Relaxed structures from a DFT study of Mo(N(CH3)2)4 adsorbed on Mo(110) precovered with 3.4 N(CH3)2 per nm²

They can include metastable forms and reference structures, such as a clean host or a free molecule. Learned potentials proposed many of the starting structures, and made any amorphous part.

A slab (C20H60Mo101N10), relaxed in rev-vdW-DF2 with the first 50 atoms held:
191
Lattice="13.6343 0 0 -4.5448 12.8545 0 0 0 30" pbc="T T F"
Mo 0 0 6
Mo 2.727 0 6
Mo 5.454 0 6
Mo 8.181 0 6
Mo 10.907 0 6
Mo -0.909 2.571 6
Mo 1.818 2.571 6
Mo 4.545 2.571 6
Mo 7.272 2.571 6
Mo 9.998 2.571 6
Mo -1.818 5.142 6
Mo 0.909 5.142 6
Mo 3.636 5.142 6
Mo 6.363 5.142 6
Mo 9.089 5.142 6
Mo -2.727 7.713 6
Mo 0 7.713 6
Mo 2.727 7.713 6
Mo 5.454 7.713 6
Mo 8.181 7.713 6
Mo -3.636 10.284 6
Mo -0.909 10.284 6
Mo 1.818 10.284 6
Mo 4.545 10.284 6
Mo 7.272 10.284 6
Mo 0.909 1.286 8.226
Mo 3.636 1.286 8.226
Mo 6.363 1.286 8.226
Mo 9.089 1.286 8.226
Mo 11.816 1.286 8.226
Mo 0 3.856 8.226
Mo 2.727 3.856 8.226
Mo 5.454 3.856 8.226
Mo 8.181 3.856 8.226
Mo 10.907 3.856 8.226
Mo -0.909 6.427 8.226
Mo 1.818 6.427 8.226
Mo 4.545 6.427 8.226
Mo 7.272 6.427 8.226
Mo 9.999 6.427 8.226
Mo -1.818 8.998 8.226
Mo 0.909 8.998 8.226
Mo 3.636 8.998 8.226
Mo 6.363 8.998 8.226
Mo 9.089 8.998 8.226
Mo -2.727 11.569 8.226
Mo 0 11.569 8.226
Mo 2.727 11.569 8.226
Mo 5.454 11.569 8.226
Mo 8.181 11.569 8.226
Mo 2.73 0.03 10.4
Mo 9.992 2.565 10.431
Mo 3.618 5.138 10.44
Mo 9.101 5.136 10.425
Mo 5.43 7.733 10.441
Mo 8.171 7.706 10.439
Mo -3.633 10.276 10.44
Mo -0.916 10.283 10.438
Mo 5.445 0.001 10.468
Mo 8.151 0.025 10.485
Mo 1.795 2.581 10.494
Mo 4.556 2.567 10.478
Mo 7.278 2.557 10.464
Mo 12.708 2.571 10.457
Mo -1.794 5.123 10.47
Mo 0.929 5.122 10.464
Mo 6.322 5.166 10.453
Mo -0.009 7.718 10.455
Mo 2.769 7.691 10.467
Mo 10.881 7.723 10.457
Mo 1.837 10.277 10.462
Mo 4.543 10.296 10.467
Mo 7.3 10.265 10.453
Mo -4.535 12.845 10.464
Mo 6.372 12.839 10.467
Mo 11.788 1.295 12.518
Mo 5.401 3.906 12.515
Mo 8.209 3.872 12.508
Mo -0.925 6.444 12.539
Mo 1.819 6.431 12.548
Mo 7.252 6.412 12.478
Mo 0.896 8.987 12.531
Mo -2.701 11.527 12.547
Mo -0.002 11.562 12.531
Mo 0.915 1.236 12.584
Mo 10.929 3.891 12.636
Mo 10.028 6.408 12.579
Mo 6.343 9.033 12.566
Mo 5.484 11.6 12.557
Mo 3.662 1.328 12.662
Mo 9.077 1.271 12.653
Mo 2.683 3.846 12.678
Mo 3.669 9.04 12.7
Mo 9.082 8.967 12.707
Mo 2.693 11.532 12.683
Mo -1.825 9.015 12.801
Mo 8.283 11.57 12.812
Mo 6.376 1.303 12.855
Mo -0.028 3.852 12.863
Mo 4.57 6.49 12.915
N 4.878 1.487 14.489
N 7.968 1.729 14.475
N 11.997 3.711 14.515
H 7.645 3.878 14.454
N 1.485 4.161 14.491
H 1.196 6.336 14.528
N 3.244 10.309 14.489
H 0.019 1.224 14.626
H 4.725 3.629 14.629
H 11.591 1.604 14.708
H 10.168 7.054 14.73
H 6.913 9.661 14.738
H 1.458 0.16 14.812
H 6.711 7.866 14.823
N 8.707 8.585 14.816
Mo -3.573 10.235 14.846
H -0.238 10.748 14.823
H 5.121 11.332 14.776
H 8.458 6.477 14.92
H 1.351 9.431 14.925
C 8.176 3.063 15.036
H -1.365 5.752 14.954
N 4.835 6.412 14.961
N -1.685 9.23 15.003
N 8.685 11.989 14.954
H 0.599 12.332 15.033
H -1.824 11.377 15.122
C 0.42 0.321 15.172
H 1.945 2.219 15.212
H 9.236 3.326 15.165
H 6.439 5.073 15.157
C 1.547 5.466 15.156
C 9.185 7.262 15.218
C 7.309 8.728 15.195
C 11.727 2.522 15.32
C 4.884 2.724 15.261
H 3.349 7.851 15.296
C 4.417 10.654 15.308
H 3.175 12.658 15.256
C 2.171 9.967 15.437
C -1.144 10.505 15.411
C 4.833 0.422 15.493
C -1.688 4.829 15.457
H 2.561 5.646 15.525
C 8.113 0.772 15.576
C 1.619 3.193 15.591
H 4.977 9.764 15.618
H 5.819 2.828 15.831
C 5.773 5.674 15.782
H -1.921 7.308 15.846
C 4.121 7.308 15.849
H 6.863 12.761 15.779
H 3.815 0.323 15.921
H 9.169 0.65 15.887
H 10.787 2.634 15.894
H 10.919 4.986 15.85
H 1.754 10.869 15.922
H 4.059 2.744 15.994
H 7.689 3.178 16.026
H 0.846 5.523 16.011
H -0.272 7.961 15.957
C -1.347 8.219 16.008
H 7.101 11.02 15.993
C 7.618 11.98 15.973
H 12.521 2.317 16.061
H 0.669 3.085 16.145
H 0.466 0.624 16.234
H 2.536 9.312 16.25
H 4.121 11.191 16.229
H 5.521 0.627 16.334
H 2.367 3.548 16.324
H -1.029 4.649 16.331
H 9.363 7.152 16.306
H 4.813 8.028 16.331
H 7.141 8.803 16.288
H 6.393 6.36 16.399
H 7.548 1.11 16.467
H 5.247 5.011 16.501
H -0.93 10.568 16.492
H 3.642 6.757 16.688
H -1.581 8.595 17.021
N 9.966 10.279 16.964
H 8.039 12.148 16.98
H -2.571 12.098 17.115
H 8.827 8.546 17.398
C -3.086 11.355 17.739
C 9.308 9.393 17.893
H -3.854 11.901 18.335
H 8.52 9.924 18.479
H -2.346 10.977 18.482
H 10.016 8.979 18.647

A slab (C20H60Mo101N10), relaxed in rev-vdW-DF2 with the first 50 atoms held:
191
Lattice="13.6343 0 0 -4.5448 12.8545 0 0 0 30" pbc="T T F"
Mo 0 0 6
Mo 2.727 0 6
Mo 5.454 0 6
Mo 8.181 0 6
Mo 10.907 0 6
Mo -0.909 2.571 6
Mo 1.818 2.571 6
Mo 4.545 2.571 6
Mo 7.272 2.571 6
Mo 9.998 2.571 6
Mo -1.818 5.142 6
Mo 0.909 5.142 6
Mo 3.636 5.142 6
Mo 6.363 5.142 6
Mo 9.089 5.142 6
Mo -2.727 7.713 6
Mo 0 7.713 6
Mo 2.727 7.713 6
Mo 5.454 7.713 6
Mo 8.181 7.713 6
Mo -3.636 10.284 6
Mo -0.909 10.284 6
Mo 1.818 10.284 6
Mo 4.545 10.284 6
Mo 7.272 10.284 6
Mo 0.909 1.286 8.226
Mo 3.636 1.286 8.226
Mo 6.363 1.286 8.226
Mo 9.089 1.286 8.226
Mo 11.816 1.286 8.226
Mo 0 3.856 8.226
Mo 2.727 3.856 8.226
Mo 5.454 3.856 8.226
Mo 8.181 3.856 8.226
Mo 10.907 3.856 8.226
Mo -0.909 6.427 8.226
Mo 1.818 6.427 8.226
Mo 4.545 6.427 8.226
Mo 7.272 6.427 8.226
Mo 9.999 6.427 8.226
Mo -1.818 8.998 8.226
Mo 0.909 8.998 8.226
Mo 3.636 8.998 8.226
Mo 6.363 8.998 8.226
Mo 9.089 8.998 8.226
Mo -2.727 11.569 8.226
Mo 0 11.569 8.226
Mo 2.727 11.569 8.226
Mo 5.454 11.569 8.226
Mo 8.181 11.569 8.226
Mo 5.461 0.004 10.421
Mo 1.82 2.575 10.395
Mo 9.106 5.131 10.447
Mo 11.813 5.126 10.424
Mo 0.017 7.702 10.437
Mo 2.742 7.71 10.433
Mo 10.907 7.701 10.43
Mo -3.637 10.286 10.422
Mo -0.924 10.295 10.441
Mo 2.733 0.007 10.462
Mo 10.905 0.004 10.451
Mo 4.534 2.6 10.477
Mo 7.249 2.599 10.481
Mo 9.984 2.571 10.494
Mo 12.724 2.563 10.464
Mo 0.908 5.141 10.455
Mo 3.644 5.149 10.481
Mo 6.391 5.108 10.505
Mo 5.423 7.732 10.486
Mo 8.155 7.715 10.455
Mo 1.836 10.281 10.456
Mo 4.576 10.26 10.501
Mo 7.247 10.3 10.466
Mo 3.665 12.833 10.47
Mo -4.544 12.853 10.457
Mo 3.608 1.312 12.511
Mo 6.337 1.273 12.523
Mo 0.015 3.854 12.522
Mo 10.017 6.391 12.528
Mo -1.824 8.96 12.514
Mo 0.892 9.009 12.503
Mo 9.138 8.998 12.543
Mo 2.688 11.561 12.53
Mo 8.212 11.557 12.496
Mo 0.904 1.307 12.626
Mo 9.147 1.251 12.554
Mo 10.896 3.825 12.649
Mo 2.741 3.92 12.623
Mo -0.909 6.425 12.611
Mo 7.285 6.389 12.554
Mo 4.514 6.452 12.56
Mo -0.049 11.468 12.65
Mo 11.867 1.264 12.7
Mo 1.736 6.443 12.674
Mo -2.664 11.644 12.67
Mo 6.41 9.012 12.825
Mo 5.469 11.546 12.819
Mo 5.412 3.818 12.909
Mo 8.174 3.839 12.911
Mo 3.622 8.992 12.86
H 7.078 1.195 14.418
N -0.277 1.119 14.476
N 3.8 4.005 14.519
N 9.781 4.076 14.513
N 0.245 6.367 14.464
N -1.309 11.429 14.5
N 6.759 3.346 14.575
H 9.215 8.486 14.567
H -4.13 11.954 14.649
H 0.739 4.327 14.728
H 4.198 6.101 14.714
H 9.799 6.249 14.656
H 1.978 11.2 14.747
H 4.233 0.403 14.85
H 7.573 6.668 14.779
H -0.222 8.388 14.82
H -2.162 9.475 14.777
H 3.192 2.021 14.932
N 7.106 8.74 14.893
H 10.015 2.038 14.991
H -0.985 3.03 14.975
N 3.036 9.364 15.035
Mo 5.134 9.716 14.983
H 8.662 10.187 14.994
C 6.686 1.991 15.115
H 0.967 9.817 15.143
N 5.244 11.772 15.054
H 2.194 7.428 15.238
C 8.478 9.125 15.175
H 3.243 12.423 15.209
C 0.301 0.024 15.26
C 0.3 5.175 15.294
C 3.769 5.246 15.281
C 9.933 5.324 15.267
H 5.898 7.067 15.322
C -0.266 7.423 15.343
C 6.944 7.383 15.384
C -1.769 10.335 15.357
C 1.949 10.278 15.357
H 7.293 11.473 15.411
C -0.776 12.438 15.419
H 5.678 1.732 15.47
C -0.492 2.178 15.458
C 3.399 2.959 15.465
C 9.925 3.008 15.506
H 6.433 5.229 15.459
H 2.743 5.531 15.547
H 1.3 0.312 15.624
H 11.293 0.303 15.561
H -1.324 7.238 15.618
H -0.699 4.898 15.678
H 10.934 5.383 15.732
C 6.667 4.213 15.755
C 2.818 8.127 15.81
C 6.479 12.109 15.766
C 4.175 12.461 15.773
H 8.995 0.661 15.913
H 0.459 2.504 15.921
H 7.371 1.87 15.974
H 2.458 3.244 15.975
H 3.775 7.638 16.037
H -0.972 9.967 16.034
H -2.605 10.677 16.004
H 3.009 -0.001 16.111
H 10.829 3.155 16.122
H 9.181 5.419 16.075
H 0.019 11.996 16.054
H 9.07 2.979 16.206
H 4.344 5.175 16.226
H 0.95 5.328 16.183
H 8.809 8.88 16.207
H 8.788 12.634 16.156
H 12.493 1.82 16.283
H 4.149 2.779 16.26
H 7.608 4.21 16.331
H 0.311 7.492 16.286
H 5.881 3.857 16.443
H 7.294 7.264 16.431
H 1.946 10.589 16.424
H 2.33 8.343 16.776
H 4.022 12.023 16.776
H 6.359 11.958 16.855
N 5.292 9.533 17.072
H 7.393 9.329 17.258
H 3.274 10.016 17.536
C 6.493 9.368 17.87
C 4.216 9.757 18.022
H 6.452 8.448 18.495
H 6.62 10.213 18.583
H 4.036 8.861 18.657
H 4.465 10.583 18.723

A slab (C20H60Mo101N10), relaxed in rev-vdW-DF2 with the first 50 atoms held:
191
Lattice="13.6343 0 0 -4.5448 12.8545 0 0 0 30" pbc="T T F"
Mo 0 0 6
Mo 2.727 0 6
Mo 5.454 0 6
Mo 8.181 0 6
Mo 10.907 0 6
Mo -0.909 2.571 6
Mo 1.818 2.571 6
Mo 4.545 2.571 6
Mo 7.272 2.571 6
Mo 9.998 2.571 6
Mo -1.818 5.142 6
Mo 0.909 5.142 6
Mo 3.636 5.142 6
Mo 6.363 5.142 6
Mo 9.089 5.142 6
Mo -2.727 7.713 6
Mo 0 7.713 6
Mo 2.727 7.713 6
Mo 5.454 7.713 6
Mo 8.181 7.713 6
Mo -3.636 10.284 6
Mo -0.909 10.284 6
Mo 1.818 10.284 6
Mo 4.545 10.284 6
Mo 7.272 10.284 6
Mo 0.909 1.286 8.226
Mo 3.636 1.286 8.226
Mo 6.363 1.286 8.226
Mo 9.089 1.286 8.226
Mo 11.816 1.286 8.226
Mo 0 3.856 8.226
Mo 2.727 3.856 8.226
Mo 5.454 3.856 8.226
Mo 8.181 3.856 8.226
Mo 10.907 3.856 8.226
Mo -0.909 6.427 8.226
Mo 1.818 6.427 8.226
Mo 4.545 6.427 8.226
Mo 7.272 6.427 8.226
Mo 9.999 6.427 8.226
Mo -1.818 8.998 8.226
Mo 0.909 8.998 8.226
Mo 3.636 8.998 8.226
Mo 6.363 8.998 8.226
Mo 9.089 8.998 8.226
Mo -2.727 11.569 8.226
Mo 0 11.569 8.226
Mo 2.727 11.569 8.226
Mo 5.454 11.569 8.226
Mo 8.181 11.569 8.226
Mo 5.462 0.005 10.422
Mo 10.905 0.005 10.45
Mo 1.821 2.577 10.396
Mo 9.107 5.132 10.447
Mo 11.813 5.127 10.423
Mo 0.018 7.703 10.437
Mo 2.743 7.711 10.434
Mo 10.908 7.702 10.43
Mo -3.636 10.287 10.421
Mo -0.924 10.296 10.441
Mo 0.002 0 10.457
Mo 2.734 0.009 10.461
Mo 4.534 2.603 10.478
Mo 7.249 2.6 10.48
Mo 9.984 2.573 10.493
Mo 12.726 2.566 10.464
Mo 0.909 5.142 10.456
Mo 6.392 5.11 10.506
Mo 3.644 5.151 10.482
Mo 5.424 7.735 10.486
Mo 8.155 7.716 10.455
Mo 1.837 10.282 10.457
Mo 4.577 10.261 10.501
Mo 7.248 10.301 10.467
Mo 3.665 12.835 10.469
Mo 3.61 1.316 12.51
Mo 6.34 1.277 12.523
Mo 0.017 3.859 12.521
Mo 10.018 6.395 12.527
Mo -1.824 8.965 12.512
Mo 0.893 9.014 12.501
Mo 9.141 9.002 12.544
Mo 2.691 11.565 12.531
Mo 8.216 11.563 12.496
Mo 0.908 1.311 12.626
Mo 9.149 1.256 12.554
Mo 10.898 3.831 12.648
Mo 2.742 3.927 12.626
Mo -0.906 6.426 12.611
Mo 7.285 6.394 12.553
Mo 4.516 6.458 12.561
Mo -0.047 11.472 12.648
Mo 11.871 1.271 12.697
Mo 1.738 6.452 12.676
Mo -2.663 11.65 12.668
Mo 6.413 9.017 12.827
Mo 5.474 11.554 12.816
Mo 5.414 3.822 12.91
Mo 8.177 3.842 12.91
Mo 3.627 9.001 12.862
H 7.067 1.199 14.426
N -0.272 1.156 14.475
N 3.807 4.028 14.52
N 9.785 4.092 14.511
N 0.247 6.409 14.468
N -1.308 11.461 14.498
N 6.763 3.354 14.575
H 9.786 6.266 14.648
H 9.226 8.5 14.567
H 4.232 6.125 14.704
H 1.99 11.223 14.743
H -4.126 11.996 14.685
H 4.222 0.448 14.817
H 0.766 4.387 14.774
H 7.579 6.688 14.791
H -0.241 8.435 14.775
H -2.168 9.519 14.802
H -0.961 3.086 14.94
N 7.117 8.76 14.895
H 3.163 2.061 14.954
H 10.036 2.058 14.998
N 3.046 9.386 15.039
Mo 5.143 9.733 14.983
H 8.675 10.207 14.973
N 5.262 11.79 15.049
C 6.689 2.002 15.123
C 8.49 9.148 15.169
H 0.979 9.847 15.166
H 3.262 12.438 15.217
C 0.303 0.074 15.28
C 0.322 5.237 15.327
C 3.787 5.277 15.271
C 9.94 5.344 15.258
C -0.273 7.481 15.322
H 2.196 7.456 15.251
C -0.478 2.234 15.437
H 6.449 5.244 15.446
H 5.912 7.092 15.351
C 6.959 7.406 15.399
C 1.964 10.306 15.363
C -1.764 10.379 15.373
H 7.316 11.5 15.388
C -0.772 12.483 15.399
H 11.308 0.326 15.549
H 5.683 1.751 15.489
C 3.399 2.996 15.478
C 9.937 3.03 15.509
H 2.763 5.574 15.528
H 1.302 0.368 15.642
H -1.328 7.293 15.604
C 6.677 4.228 15.749
H -0.672 4.955 15.721
H 10.948 5.412 15.708
C 2.825 8.153 15.819
C 6.501 12.131 15.752
C 4.197 12.482 15.773
H 9.017 0.683 15.903
H 0.476 2.557 15.897
H 7.382 1.882 15.976
H 2.475 3.306 16.003
H 3.78 7.66 16.042
H -0.962 10.013 16.045
H -2.59 10.734 16.025
H 0.038 12.056 16.027
H 3.019 0.043 16.099
H 10.84 3.188 16.125
H 9.199 5.436 16.077
H 9.083 2.996 16.209
H 4.357 5.207 16.219
H 0.972 5.422 16.21
H 8.825 8.916 16.203
H 8.788 12.703 16.18
H 12.5 1.899 16.266
H 4.159 2.805 16.262
H 7.619 4.224 16.324
H 0.306 7.581 16.261
H 5.89 3.881 16.441
H 7.319 7.296 16.443
H 1.975 10.631 16.426
H 2.343 8.373 16.786
H 6.39 11.975 16.842
H 4.055 12.05 16.78
N 5.309 9.562 17.073
H 7.413 9.388 17.25
H 3.289 10.035 17.544
C 6.515 9.411 17.866
C 4.235 9.783 18.027
H 6.49 8.489 18.488
H 6.633 10.255 18.581
H 4.063 8.888 18.666
H 4.483 10.613 18.724

A slab (C20H60Mo101N10, net moment 0.2 μB), relaxed in rev-vdW-DF2 with the first 50 atoms held:
191
Lattice="13.6343 0 0 -4.5448 12.8545 0 0 0 30" pbc="T T F"
Mo 0 0 6
Mo 2.727 0 6
Mo 5.454 0 6
Mo 8.181 0 6
Mo 10.907 0 6
Mo -0.909 2.571 6
Mo 1.818 2.571 6
Mo 4.545 2.571 6
Mo 7.272 2.571 6
Mo 9.998 2.571 6
Mo -1.818 5.142 6
Mo 0.909 5.142 6
Mo 3.636 5.142 6
Mo 6.363 5.142 6
Mo 9.089 5.142 6
Mo -2.727 7.713 6
Mo 0 7.713 6
Mo 2.727 7.713 6
Mo 5.454 7.713 6
Mo 8.181 7.713 6
Mo -3.636 10.284 6
Mo -0.909 10.284 6
Mo 1.818 10.284 6
Mo 4.545 10.284 6
Mo 7.272 10.284 6
Mo 0.909 1.286 8.226
Mo 3.636 1.286 8.226
Mo 6.363 1.286 8.226
Mo 9.089 1.286 8.226
Mo 11.816 1.286 8.226
Mo 0 3.856 8.226
Mo 2.727 3.856 8.226
Mo 5.454 3.856 8.226
Mo 8.181 3.856 8.226
Mo 10.907 3.856 8.226
Mo -0.909 6.427 8.226
Mo 1.818 6.427 8.226
Mo 4.545 6.427 8.226
Mo 7.272 6.427 8.226
Mo 9.999 6.427 8.226
Mo -1.818 8.998 8.226
Mo 0.909 8.998 8.226
Mo 3.636 8.998 8.226
Mo 6.363 8.998 8.226
Mo 9.089 8.998 8.226
Mo -2.727 11.569 8.226
Mo 0 11.569 8.226
Mo 2.727 11.569 8.226
Mo 5.454 11.569 8.226
Mo 8.181 11.569 8.226
Mo 5.456 0.003 10.432
Mo 1.8 2.579 10.446
Mo 4.536 2.583 10.445
Mo 3.647 5.124 10.442
Mo 9.096 5.14 10.44
Mo 8.185 7.712 10.448
Mo 4.544 10.278 10.445
Mo 2.713 0.007 10.454
Mo 10.896 0.009 10.459
Mo -0.897 2.566 10.455
Mo 7.269 2.584 10.473
Mo 9.979 2.592 10.45
Mo -1.807 5.138 10.478
Mo 0.896 5.149 10.46
Mo 6.355 5.136 10.471
Mo -2.714 7.705 10.463
Mo -0.02 7.731 10.476
Mo 2.73 7.711 10.471
Mo 5.44 7.721 10.46
Mo -3.618 10.253 10.458
Mo -0.912 10.276 10.478
Mo 1.836 10.271 10.46
Mo 7.265 10.289 10.461
Mo -4.53 12.839 10.457
Mo 3.652 12.847 10.458
Mo 3.649 1.328 12.533
Mo 6.359 1.27 12.529
Mo 11.837 1.279 12.532
Mo 1.811 6.424 12.524
Mo 7.309 6.457 12.533
Mo 2.732 11.514 12.547
Mo 0.007 11.604 12.529
Mo 10.822 3.849 12.566
Mo 2.75 3.87 12.568
Mo 9.994 6.446 12.579
Mo 6.377 9.045 12.551
Mo 9.16 9.009 12.601
Mo 8.185 11.55 12.558
Mo 9.023 1.235 12.679
Mo 0.854 1.276 12.692
Mo 0.036 3.815 12.669
Mo 8.152 3.788 12.707
Mo 5.458 3.95 12.698
Mo -0.937 6.304 12.695
Mo 4.586 6.479 12.69
Mo 0.883 8.943 12.695
Mo 3.604 8.976 12.681
Mo -1.796 9.067 12.716
Mo -2.692 11.644 12.696
Mo 5.496 11.625 12.68
N 9.506 0.011 14.456
N 1.462 0.094 14.465
N 6.773 3.822 14.461
N -0.558 4.854 14.476
N 4.209 7.809 14.456
N -0.424 9.205 14.47
H -0.216 11.373 14.642
H 3.45 0.922 14.714
H 6.617 1.693 14.749
H 10.96 4.373 14.662
H 6.265 8.468 14.673
H 11.416 0.947 14.778
H 6.996 5.918 14.83
H 3.014 12 14.784
H 2.213 7.226 14.886
H 8.665 12.031 14.893
H 1.485 5.215 14.959
H -0.676 7.163 15.006
C -0.32 10.442 15.249
C 10.555 0.532 15.343
C 2.532 0.667 15.293
C 6.66 2.642 15.326
C 11.907 4.434 15.255
C 5.334 8.288 15.264
C 3.911 12.344 15.342
C 6.778 4.974 15.369
C 3.144 7.487 15.416
C -4.123 12.522 15.412
C 0.545 4.928 15.453
C -0.53 8.145 15.481
H 12.077 3.454 15.743
H 2.192 1.591 15.798
H 5.073 9.227 15.787
H 5.741 2.691 15.945
H 0.709 3.94 15.927
H 5.796 5.096 15.869
H 0.565 10.414 15.917
H -1.227 10.599 15.867
H 4.284 11.485 15.934
H 8.1 0.265 16.05
H 0.011 0.528 15.981
H 10.159 1.351 15.978
H 7.538 2.557 15.998
H 11.67 5.18 16.04
H 5.633 7.54 16.026
H 10.081 7.853 15.975
H 6.417 12.596 16.002
H 7.558 4.854 16.149
H 9.341 6.242 16.139
H 3.436 6.639 16.069
H 0.377 8.102 16.117
H -1.396 8.338 16.145
H 2.914 8.361 16.062
H -3.708 11.793 16.135
H -1.675 12.806 16.07
H 8.323 7.708 16.195
H 0.321 5.655 16.26
H 7.053 10.412 16.433
C 9.29 7.286 16.504
H 8.658 10.012 17.087
C 7.645 10.336 17.367
H 7.71 11.351 17.808
H 5.026 9.925 17.94
H -2.083 7.055 17.966
N 9.451 7.372 17.955
H 10.579 5.573 18.162
H 5.538 6.784 18.165
N 7.046 9.383 18.295
C 10.629 6.648 18.423
H 6.036 5.091 18.459
C 5.744 9.829 18.777
C 5.804 6.059 18.947
Mo 8.092 8.01 19.175
H 5.808 10.819 19.271
H 10.723 6.736 19.516
H 5.335 9.104 19.495
H 4.914 5.903 19.588
H -2.98 9.452 19.634
N 6.926 6.554 19.737
H 7.584 4.611 20.325
C 10.193 9.583 20.623
N 8.979 8.781 20.726
C 7.321 5.595 20.762
H -3.645 10.661 20.773
H 8.191 5.969 21.321
H -2.704 9.277 21.391
H 6.496 5.426 21.481
H 7.387 8.381 22.049
C 8.32 8.961 22.014
H 8.078 10.024 22.209
H 8.971 8.615 22.84
